Relaxed crystal structures

Pt3Te (I4/mmm), relaxed in r2SCAN+rVV10:
{"group": "I4/mmm", "cell": {"a": 3.933, "c": 19.841}, "sites": [["Pt", "2a", 0, 0, 0], ["Pt", "2b", 0, 0, 0.5], ["Pt", "8g", 0, 0.5, 0.1022], ["Te", "4e", 0, 0, 0.1899]]}

Pt7Te (Fm-3m), relaxed in r2SCAN+rVV10:
{"group": "Fm-3m", "cell": {"a": 7.983}, "sites": [["Te", "4a", 0, 0, 0], ["Pt", "4b", 0.5, 0.5, 0.5], ["Pt", "24d", 0, 0.25, 0.25]]}

Pt7Sb (Fm-3m), relaxed in r2SCAN+rVV10:
{"group": "Fm-3m", "cell": {"a": 7.954}, "sites": [["Sb", "4a", 0, 0, 0], ["Pt", "4b", 0.5, 0.5, 0.5], ["Pt", "24d", 0, 0.25, 0.25]]}

PtTe6 (R-3), relaxed in r2SCAN+rVV10:
{"group": "R-3", "cell": {"a": 11.18, "c": 5.459}, "sites": [["Pt", "3a", 0, 0, 0], ["Te", "18f", 0.2168, 0.0441, 0.2918]]}

Pt3Te8 (R-3), relaxed in r2SCAN:
{"group": "R-3", "cell": {"a": 9.479, "c": 11.118}, "sites": [["Pt", "9e", 0.5, 0, 0], ["Te", "6c", 0, 0, 0.3542], ["Te", "18f", 0.9205, 0.3353, 0.2121]]}

PtTe4 (P2/m), relaxed in r2SCAN+rVV10:
{"group": "P2/m", "cell": {"a": 5.294, "b": 3.987, "c": 6.658, "beta": 87.64}, "sites": [["Pt", "1a", 0, 0, 0], ["Te", "2m", 0.2084, 0, 0.3625], ["Te", "2n", 0.3051, 0.5, 0.8579]]}

PtTe8 (C2/m), relaxed in r2SCAN+rVV10:
{"group": "C2/m", "cell": {"a": 14.497, "b": 4.091, "c": 12.23, "beta": 129.5}, "sites": [["Pt", "2a", 0, 0, 0], ["Te", "4i", 0.6475, 0, 0.0524], ["Te", "4i", 0.0939, 0, 0.2761], ["Te", "4i", 0.8239, 0, 0.345], ["Te", "4i", 0.4597, 0, 0.3007]]}

PtTe (P63/mmc), relaxed in r2SCAN:
{"group": "P6_3/mmc", "cell": {"a": 4.242, "c": 5.619}, "sites": [["Pt", "2a", 0, 0, 0], ["Te", "2c", "1/3", "2/3", 0.25]]}

PtTe8 (R-3), relaxed in r2SCAN+rVV10:
{"group": "R-3", "cell": {"a": 7.703, "c": 15.184}, "sites": [["Pt", "3a", 0, 0, 0], ["Te", "6c", 0, 0, 0.3362], ["Te", "18f", 0.2899, -0.0079, 0.1014]]}

PtTe4 (C2/m), relaxed in r2SCAN+rVV10:
{"group": "C2/m", "cell": {"a": 12.728, "b": 4.101, "c": 5.233, "beta": 102.8}, "sites": [["Pt", "2a", 0, 0, 0], ["Te", "4i", 0.1807, 0, 0.8088], ["Te", "4i", 0.4179, 0, 0.6633]]}

Pt3Te8 (P-3m1), relaxed in r2SCAN:
{"group": "P-3m1", "cell": {"a": 8.127, "c": 5.186}, "sites": [["Pt", "3e", 0.5, 0, 0], ["Te", "2d", "1/3", "2/3", 0.696], ["Te", "6i", 0.1743, 0.8257, 0.26]]}

Pt3Te7 (P-3), relaxed in r2SCAN+rVV10:
{"group": "P-3", "cell": {"a": 10.63, "c": 5.209}, "sites": [["Pt", "6g", 0.285, 0.8574, -0.0015], ["Te", "6g", 0.193, 0.238, 0.2679], ["Te", "6g", 0.4712, 0.0931, 0.2656], ["Te", "2d", "1/3", "2/3", 0.2542]]}
